Relaxed crystal structures

MgTa2O5 (C2/m), relaxed in r2SCAN:
{"group": "C2/m", "cell": {"a": 10.696, "b": 2.906, "c": 5.846, "beta": 114.01}, "sites": [["Mg", "2a", 0, 0, 0], ["Ta", "4i", 0.1899, 0, 0.7018], ["O", "2c", 0, 0, 0.5], ["O", "4i", 0.173, 0, 0.3208], ["O", "4i", 0.3651, 0, 0.0746]]}

MgTa2O5 (Pca21), relaxed in r2SCAN:
{"group": "Pca2_1", "cell": {"a": 5.757, "b": 12.412, "c": 5.031}, "sites": [["Mg", "4a", 0.4114, 0.2815, 0.25], ["Ta", "4a", 0.5719, 0.1032, 0.7585], ["Ta", "4a", 0.3746, 0.5011, 0.9144], ["O", "4a", 0.6463, 0.1745, 0.4285], ["O", "4a", 0.3636, 0.1955, 0.9043], ["O", "4a", 0.3773, 0.9936, 0.5823], ["O", "4a", 0.619, 0.3951, 0.0854], ["O", "4a", 0.367, 0.3904, 0.5735]]}

MgTa2O4 (Pbcn), no spin, relaxed in r2SCAN:
{"group": "Pbcn", "cell": {"a": 10.732, "b": 5.775, "c": 5.017}, "sites": [["Mg", "4c", 0, 0.1558, 0.25], ["Ta", "8d", 0.2519, 0.1246, 0.582], ["O", "8d", 0.1294, 0.3679, 0.4126], ["O", "8d", 0.1223, 0.1143, 0.922]]}

MgTa2O5 (Cmcm), relaxed in r2SCAN:
{"group": "Cmcm", "cell": {"a": 3.767, "b": 9.958, "c": 10.673}, "sites": [["Mg", "4c", 0, 0.2144, 0.25], ["Ta", "8f", 0, 0.1146, 0.5598], ["O", "4c", 0, 0.8055, 0.25], ["O", "8f", 0, 0.069, 0.1257], ["O", "8f", 0, 0.3278, 0.0541]]}

MgTa2O5 (C2/m), relaxed in r2SCAN:
{"group": "C2/m", "cell": {"a": 10.602, "b": 6.069, "c": 22.798, "beta": 89.44}, "sites": [["Mg", "4i", 0.3307, 0, 0.1862], ["Mg", "8j", 0.0886, 0.2518, 0.2733], ["Mg", "2d", 0, 0.5, 0.5], ["Ta", "4i", 0.1525, 0, 0.0489], ["Ta", "8j", 0.9219, 0.2306, 0.0489], ["Ta", "4i", 0.0001, 0, 0.1664], ["Ta", "4i", 0.8333, 0, 0.2844], ["Ta", "4i", 0.6495, 0, 0.3846], ["Ta", "4f", 0.25, 0.25, 0.5], ["O", "2b", 0, 0.5, 0], ["O", "4e", 0.25, 0.25, 0], ["O", "4i", 0.8552, 0, 0.1087], ["O", "8j", 0.0684, 0.218, 0.1088], ["O", "4i", 0.3311, 0, 0.0988], ["O", "4i", 0.1511, 0, 0.2143], ["O", "8j", 0.9196, 0.2271, 0.2189], ["O", "4i", 0.6859, 0, 0.2356], ["O", "4i", 1.0015, 0, 0.312], ["O", "4i", 0.5236, 0, 0.3316], ["O", "8j", 0.75, 0.2112, 0.3353], ["O", "4i", 0.3294, 0, 0.4567], ["O", "4i", 0.8205, 0, 0.453], ["O", "8j", 0.6048, 0.219, 0.4462]]}

MgTa2O5 (Cmc21), relaxed in r2SCAN:
{"group": "Cmc2_1", "cell": {"a": 24.819, "b": 5.759, "c": 5.03}, "sites": [["Mg", "8b", 0.1092, 0.1618, 0.25], ["Ta", "8b", 0.1984, 0.3219, 0.7583], ["Ta", "4a", 0, 0.1273, 0.9084], ["Ta", "4a", 0, 0.6226, 0.9175], ["O", "8b", 0.1628, 0.3964, 0.4282], ["O", "8b", 0.1522, 0.1139, 0.904], ["O", "8b", 0.2532, 0.1273, 0.582], ["O", "8b", 0.0523, 0.3701, 0.0883], ["O", "8b", 0.0549, 0.1169, 0.5693]]}

MgTa2O5 (Cmc21), relaxed in r2SCAN:
{"group": "Cmc2_1", "cell": {"a": 25.399, "b": 5.74, "c": 5.101}, "sites": [["Mg", "8b", 0.1059, 0.1523, 0], ["Ta", "4a", 0, 0.1278, 0.3415], ["Ta", "4a", 0, 0.378, 0.8329], ["Ta", "8b", 0.1997, 0.3275, 0.287], ["O", "8b", 0.0508, 0.3692, 0.1616], ["O", "8b", 0.0537, 0.1169, 0.6811], ["O", "8b", 0.1506, 0.1057, 0.3479], ["O", "8b", 0.1639, 0.4048, 0.9619], ["O", "8b", 0.245, 0.3633, 0.6119]]}

MgTa2O5 (P2/c), relaxed in r2SCAN:
{"group": "P2/c", "cell": {"a": 24.864, "b": 5.756, "c": 5.028, "beta": 90.09}, "sites": [["Mg", "2e", 0, 0.6603, 0.25], ["Mg", "4g", 0.2829, 0.1622, 0.2523], ["Mg", "2f", 0.5, 0.1576, 0.25], ["Ta", "4g", 0.0909, 0.8221, 0.7588], ["Ta", "4g", 0.1938, 0.3216, 0.7598], ["Ta", "4g", 0.3919, 0.1276, 0.9111], ["Ta", "4g", 0.3921, 0.6226, 0.9199], ["O", "4g", 0.0547, 0.8957, 0.4287], ["O", "4g", 0.0452, 0.6163, 0.9096], ["O", "4g", 0.1392, 0.1261, 0.5833], ["O", "4g", 0.1455, 0.6269, 0.5831], ["O", "4g", 0.2294, 0.3964, 0.4299], ["O", "4g", 0.2401, 0.1139, 0.9059], ["O", "4g", 0.3398, 0.3704, 0.0907], ["O", "4g", 0.3371, 0.117, 0.5715], ["O", "4g", 0.4439, 0.3698, 0.0901], ["O", "4g", 0.4474, 0.1144, 0.5732]]}

MgTa2O5 (C2), relaxed in r2SCAN:
{"group": "C2", "cell": {"a": 24.983, "b": 5.031, "c": 5.758, "beta": 96.55}, "sites": [["Mg", "4c", 0.1094, 0.25, 0.8419], ["Mg", "4c", 0.1091, 0.7492, 0.5187], ["Ta", "4c", 0.1984, 0.7581, 0.0464], ["Ta", "4c", 0.1984, 0.2579, 0.4024], ["Ta", "2a", 0, 0.4177, 0], ["Ta", "2b", 0, 0.4084, 0.5], ["Ta", "4c", 0.0005, 0.9135, 0.2479], ["O", "4c", 0.1628, 0.4279, 0.1031], ["O", "4c", 0.1627, 0.9279, 0.3104], ["O", "4c", 0.1522, 0.9037, 0.8153], ["O", "4c", 0.1522, 0.4038, 0.5878], ["O", "4c", 0.2532, 0.5818, 0.8789], ["O", "4c", 0.2532, 0.0817, 0.6242], ["O", "4c", 0.0523, 0.0887, 0.0205], ["O", "4c", 0.0525, 0.5843, 0.2812], ["O", "4c", 0.0548, 0.5724, 0.7693], ["O", "4c", 0.055, 0.0696, 0.5358]]}

MgTa2O6 (C2/m), no spin, relaxed in r2SCAN:
{"group": "C2/m", "cell": {"a": 10.664, "b": 6.144, "c": 15.294, "beta": 87.43}, "sites": [["Mg", "4e", 0.25, 0.25, 0], ["Mg", "4i", 0.1993, 0, 0.3486], ["Ta", "2b", 0, 0.5, 0], ["Ta", "4i", 0.322, 0, 0.1581], ["Ta", "8j", 0.9502, 0.2567, 0.3286], ["Ta", "2c", 0, 0, 0.5], ["O", "4i", 0.6575, 0, 0.0572], ["O", "4i", 0.1873, 0, 0.092], ["O", "8j", 0.4128, 0.2091, 0.0864], ["O", "4i", 1.0316, 0, 0.2721], ["O", "4i", 0.5273, 0, 0.266], ["O", "8j", 0.3013, 0.2147, 0.2617], ["O", "4i", 0.3733, 0, 0.4003], ["O", "4i", 0.8711, 0, 0.407], ["O", "8j", 0.0806, 0.2148, 0.4191]]}
